Relaxed structures from a DFT study of Zn(Me-amd) adsorbed on Co(0001)

They can include metastable forms and reference structures, such as a clean host or a free molecule. Learned potentials proposed many of the starting structures, and made any amorphous part.

A slab (C4Co64H9N2Zn, net moment 103.2 μB), relaxed in rev-vdW-DF2 with the first 32 atoms held:
80
Lattice="9.913 0 0 -4.9565 8.5849 0 0 0 25" pbc="T T F"
Co 0 1.431 6
Co 2.478 1.431 6
Co 4.957 1.431 6
Co 7.435 1.431 6
Co -1.239 3.577 6
Co 1.239 3.577 6
Co 3.717 3.577 6
Co 6.196 3.577 6
Co -2.478 5.723 6
Co 0 5.723 6
Co 2.478 5.723 6
Co 4.957 5.723 6
Co -3.717 7.87 6
Co -1.239 7.87 6
Co 1.239 7.87 6
Co 3.717 7.87 6
Co 1.239 0.715 8.001
Co 3.717 0.715 8.001
Co 6.196 0.715 8.001
Co 8.674 0.715 8.001
Co 0 2.862 8.001
Co 2.478 2.862 8.001
Co 4.957 2.862 8.001
Co 7.435 2.862 8.001
Co -1.239 5.008 8.001
Co 1.239 5.008 8.001
Co 3.717 5.008 8.001
Co 6.196 5.008 8.001
Co -2.478 7.154 8.001
Co 0 7.154 8.001
Co 2.478 7.154 8.001
Co 4.957 7.154 8.001
Co -0.004 1.433 10.046
Co 2.472 1.43 10.025
Co 4.973 1.415 10.036
Co 7.431 1.422 10.036
Co -1.233 3.578 10.038
Co 1.237 3.563 10.016
Co 3.721 3.566 10.018
Co 6.204 3.574 10.03
Co -2.468 5.718 10.037
Co -0.007 5.742 10.046
Co 2.498 5.742 10.018
Co 4.974 5.723 10.023
Co -3.714 7.87 10.029
Co -1.225 7.86 10.04
Co 1.258 7.855 10.106
Co 3.703 7.857 10.067
Co 3.662 0.751 11.932
Co 1.298 4.978 11.882
Co 3.758 4.979 11.937
Co 1.222 0.712 11.978
Co 6.162 0.729 12.043
Co 8.683 0.712 11.966
Co 0 2.881 12.011
Co 2.476 2.864 11.966
Co 4.963 2.868 11.956
Co 7.436 2.853 11.967
Co -1.248 5.004 12.014
Co 6.213 4.999 11.97
Co -2.494 7.148 11.974
Co 4.979 7.142 11.971
Co -0.054 7.208 12.089
Co 2.541 7.092 12.228
N 0.683 8.295 13.636
Zn 0.148 5.439 13.949
N 2.05 6.431 14.146
C 1.949 7.806 14.081
H 3.821 0.573 14.285
C 4.803 0.292 14.702
H 7.598 1.15 14.741
H 3.167 4.759 14.724
H 4.113 6.267 14.733
C 7.717 0.092 15.012
C 3.123 5.834 14.952
H 3.829 8.433 14.959
H 5.26 1.194 15.142
H -0.329 8.128 15.5
H 2.905 5.966 16.026
H 2.429 8.537 16.058

A slab (C4Co64H9N2Zn, net moment 103.7 μB), relaxed in rev-vdW-DF2 with the first 32 atoms held:
80
Lattice="9.913 0 0 -4.9565 8.5849 0 0 0 25" pbc="T T F"
Co 0 1.431 6
Co 2.478 1.431 6
Co 4.957 1.431 6
Co 7.435 1.431 6
Co -1.239 3.577 6
Co 1.239 3.577 6
Co 3.717 3.577 6
Co 6.196 3.577 6
Co -2.478 5.723 6
Co 0 5.723 6
Co 2.478 5.723 6
Co 4.957 5.723 6
Co -3.717 7.87 6
Co -1.239 7.87 6
Co 1.239 7.87 6
Co 3.717 7.87 6
Co 1.239 0.715 8.001
Co 3.717 0.715 8.001
Co 6.196 0.715 8.001
Co 8.674 0.715 8.001
Co 0 2.862 8.001
Co 2.478 2.862 8.001
Co 4.957 2.862 8.001
Co 7.435 2.862 8.001
Co -1.239 5.008 8.001
Co 1.239 5.008 8.001
Co 3.717 5.008 8.001
Co 6.196 5.008 8.001
Co -2.478 7.154 8.001
Co 0 7.154 8.001
Co 2.478 7.154 8.001
Co 4.957 7.154 8.001
Co 0.006 1.43 10.03
Co 2.485 1.432 10.04
Co 4.981 1.415 10.047
Co 7.423 1.412 10.047
Co -1.227 3.572 10.026
Co 1.244 3.575 10.034
Co 3.724 3.565 10.027
Co 6.202 3.574 10.026
Co -2.47 5.721 10.023
Co 2.482 5.723 10.03
Co 4.969 5.723 10.028
Co -3.716 7.869 10.038
Co -1.216 7.857 10.05
Co 3.722 7.865 10.029
Co 0.013 5.742 10.052
Co 1.229 7.874 10.089
Co 7.451 2.874 11.949
Co 1.238 0.719 11.981
Co 3.693 0.729 11.959
Co 8.7 0.709 11.954
Co 0.009 2.859 11.972
Co 2.479 2.871 11.998
Co 4.955 2.868 11.957
Co -1.242 4.992 11.951
Co 1.246 4.988 11.976
Co 3.756 4.99 11.957
Co 6.203 5.006 11.964
Co 2.503 7.146 11.975
Co 4.958 7.146 11.995
Co -2.503 7.155 11.955
Co 6.211 0.73 12.116
Co -0.024 7.145 12.123
Zn 2.632 5.587 13.997
N 6.088 0.695 14.051
N -0.156 7.355 14.058
H 7.56 2.181 14.219
H -1.024 5.453 14.247
C 0.363 8.405 14.711
C 6.751 1.743 14.828
C -0.927 6.382 14.833
H 6.061 2.564 15.098
H -1.951 6.739 15.052
H 7.22 1.347 15.745
H -0.429 6.114 15.781
C 5.023 0.019 16.179
H -0.939 8.243 16.426
H 5.078 1.078 16.454
H 0.783 8.054 16.812

A slab (C4Co64H9N2Zn, net moment 103.1 μB), relaxed in rev-vdW-DF2 with the first 32 atoms held:
80
Lattice="9.913 0 0 -4.9565 8.5849 0 0 0 25" pbc="T T F"
Co 0 1.431 6
Co 2.478 1.431 6
Co 4.957 1.431 6
Co 7.435 1.431 6
Co -1.239 3.577 6
Co 1.239 3.577 6
Co 3.717 3.577 6
Co 6.196 3.577 6
Co -2.478 5.723 6
Co 0 5.723 6
Co 2.478 5.723 6
Co 4.957 5.723 6
Co -3.717 7.87 6
Co -1.239 7.87 6
Co 1.239 7.87 6
Co 3.717 7.87 6
Co 1.239 0.715 8.001
Co 3.717 0.715 8.001
Co 6.196 0.715 8.001
Co 8.674 0.715 8.001
Co 0 2.862 8.001
Co 2.478 2.862 8.001
Co 4.957 2.862 8.001
Co 7.435 2.862 8.001
Co -1.239 5.008 8.001
Co 1.239 5.008 8.001
Co 3.717 5.008 8.001
Co 6.196 5.008 8.001
Co -2.478 7.154 8.001
Co 0 7.154 8.001
Co 2.478 7.154 8.001
Co 4.957 7.154 8.001
Co 0.021 1.443 10.005
Co 7.428 1.421 10.016
Co -1.221 3.585 10.024
Co 1.227 3.572 10.044
Co 3.728 3.566 10.041
Co 6.16 3.57 10.036
Co -2.473 5.72 10.032
Co 0.002 5.729 10.038
Co 2.473 5.712 10.027
Co 4.96 5.721 10.028
Co 3.72 7.846 9.998
Co -3.709 7.864 10.031
Co -1.232 7.884 10.049
Co 1.243 7.885 10.046
Co 2.508 1.413 10.053
Co 4.971 1.426 10.129
Co 8.745 0.651 11.876
Co 2.434 2.893 11.933
Co 7.429 2.931 11.887
Co 1.229 0.705 11.959
Co -0.05 2.837 12.047
Co -1.239 5.026 11.986
Co 1.227 5.015 11.977
Co 3.719 5.022 11.963
Co 6.191 5.021 11.971
Co 2.497 7.133 11.963
Co 4.969 7.136 11.973
Co -2.474 7.161 11.978
Co 0.01 7.162 11.969
Co 3.72 0.713 12.118
Co 6.296 0.703 12.09
Co 4.948 2.875 12.189
N 4.066 1.882 13.726
Zn 8.288 1.807 13.903
N 6.325 1.144 14.052
H 2.009 2.159 14.148
C 5.37 2.215 14.083
C 2.988 2.345 14.621
H 0.069 8.187 14.775
H 3.056 3.414 14.87
H 1.817 7.852 14.895
C 6.01 0.052 14.996
H 4.99 4.173 14.981
C 5.621 3.286 15.127
H 6.668 3.616 15.065
H 3.026 1.752 15.553
H 6.011 0.421 16.039
H 5.447 2.888 16.145

A slab (C4Co64H9N2Zn, net moment 103.6 μB), relaxed in rev-vdW-DF2 with the first 32 atoms held:
80
Lattice="9.913 0 0 -4.9565 8.5849 0 0 0 25" pbc="T T F"
Co 0 1.431 6
Co 2.478 1.431 6
Co 4.957 1.431 6
Co 7.435 1.431 6
Co -1.239 3.577 6
Co 1.239 3.577 6
Co 3.717 3.577 6
Co 6.196 3.577 6
Co -2.478 5.723 6
Co 0 5.723 6
Co 2.478 5.723 6
Co 4.957 5.723 6
Co -3.717 7.87 6
Co -1.239 7.87 6
Co 1.239 7.87 6
Co 3.717 7.87 6
Co 1.239 0.715 8.001
Co 3.717 0.715 8.001
Co 6.196 0.715 8.001
Co 8.674 0.715 8.001
Co 0 2.862 8.001
Co 2.478 2.862 8.001
Co 4.957 2.862 8.001
Co 7.435 2.862 8.001
Co -1.239 5.008 8.001
Co 1.239 5.008 8.001
Co 3.717 5.008 8.001
Co 6.196 5.008 8.001
Co -2.478 7.154 8.001
Co 0 7.154 8.001
Co 2.478 7.154 8.001
Co 4.957 7.154 8.001
Co 0.013 1.428 10.037
Co 2.482 1.429 10.037
Co 4.961 1.428 10.034
Co 7.443 1.43 10.038
Co -1.234 3.565 10.018
Co 3.723 3.572 10.03
Co 6.201 3.576 10.041
Co -2.475 5.727 10.026
Co 4.962 5.72 10.038
Co -3.711 7.866 10.043
Co -1.247 7.865 10.023
Co 1.257 7.876 10.01
Co 3.729 7.863 10.036
Co 1.244 3.605 10.079
Co 0.027 5.702 10.054
Co 2.457 5.708 10.066
Co -1.261 4.968 11.943
Co 0.042 7.201 11.906
Co 1.245 0.704 11.982
Co 3.723 0.699 11.983
Co 6.205 0.725 11.974
Co 8.681 0.712 11.984
Co 2.489 2.842 11.966
Co -0.008 2.853 11.97
Co 4.966 2.856 11.972
Co 7.436 2.856 11.982
Co 3.732 5.013 11.955
Co 6.208 5.01 11.998
Co -2.478 7.144 12.007
Co 2.491 7.162 11.966
Co 4.965 7.154 11.985
Co 1.21 5.024 12.317
Zn -1.109 6.385 13.894
H 2.097 2.956 14.21
N 1.559 4.986 14.283
H 3.479 4.032 14.549
C 2.401 3.877 14.745
N 0.327 6.771 15.144
C 1.413 5.997 15.161
H 6.005 0.133 15.627
H 2.259 3.672 15.821
H -0.7 8.476 15.778
C 0.274 7.994 15.937
H 3.408 5.724 15.976
H 2.75 7.364 16.117
C 2.496 6.295 16.172
H 0.387 7.799 17.016
H 2.16 6.092 17.202

A slab (C4Co64H9N2Zn, net moment 103.2 μB), relaxed in rev-vdW-DF2 with the first 32 atoms held:
80
Lattice="9.913 0 0 -4.9565 8.5849 0 0 0 25" pbc="T T F"
Co 0 1.431 6
Co 2.478 1.431 6
Co 4.957 1.431 6
Co 7.435 1.431 6
Co -1.239 3.577 6
Co 1.239 3.577 6
Co 3.717 3.577 6
Co 6.196 3.577 6
Co -2.478 5.723 6
Co 0 5.723 6
Co 2.478 5.723 6
Co 4.957 5.723 6
Co -3.717 7.87 6
Co -1.239 7.87 6
Co 1.239 7.87 6
Co 3.717 7.87 6
Co 1.239 0.715 8.001
Co 3.717 0.715 8.001
Co 6.196 0.715 8.001
Co 8.674 0.715 8.001
Co 0 2.862 8.001
Co 2.478 2.862 8.001
Co 4.957 2.862 8.001
Co 7.435 2.862 8.001
Co -1.239 5.008 8.001
Co 1.239 5.008 8.001
Co 3.717 5.008 8.001
Co 6.196 5.008 8.001
Co -2.478 7.154 8.001
Co 0 7.154 8.001
Co 2.478 7.154 8.001
Co 4.957 7.154 8.001
Co 0.004 1.419 10.018
Co 2.487 1.427 10.03
Co 4.963 1.431 10.038
Co 7.433 1.416 10.015
Co -1.22 3.595 10.018
Co 1.257 3.576 10.022
Co 3.728 3.572 10.037
Co 6.189 3.596 10.046
Co 2.483 5.723 10.03
Co 4.971 5.714 10.041
Co -3.701 7.854 10.036
Co -1.243 7.861 10.036
Co 1.235 7.872 10.046
Co 3.712 7.868 10.025
Co -2.458 5.709 10.106
Co -0.014 5.71 10.067
Co 0.041 2.833 11.936
Co 7.493 2.83 11.881
Co 4.903 7.19 11.933
Co 1.246 0.722 11.957
Co 3.719 0.707 11.967
Co 6.196 0.735 12.011
Co 8.672 0.718 11.967
Co 2.496 2.853 11.971
Co 4.949 2.858 12.014
Co 1.263 4.995 11.971
Co 3.703 5.002 11.975
Co -2.511 7.168 12.043
Co 0.01 7.15 11.966
Co 2.462 7.151 11.979
Co 6.143 5.063 12.089
Co -1.175 4.945 12.228
N -3.029 6.15 13.636
Zn 6.343 3.299 13.948
N -1.667 4.284 14.149
C -1.764 5.659 14.079
H 5.063 7.008 14.289
H -0.554 2.608 14.726
H 0.396 4.11 14.727
C -3.866 6.728 14.704
H -1.071 7.588 14.737
C -0.595 3.684 14.953
H 0.115 6.287 14.964
C -0.953 6.531 15.011
H -3.41 7.63 15.143
H 5.874 5.978 15.502
H -0.808 3.815 16.028
H -1.29 6.394 16.056
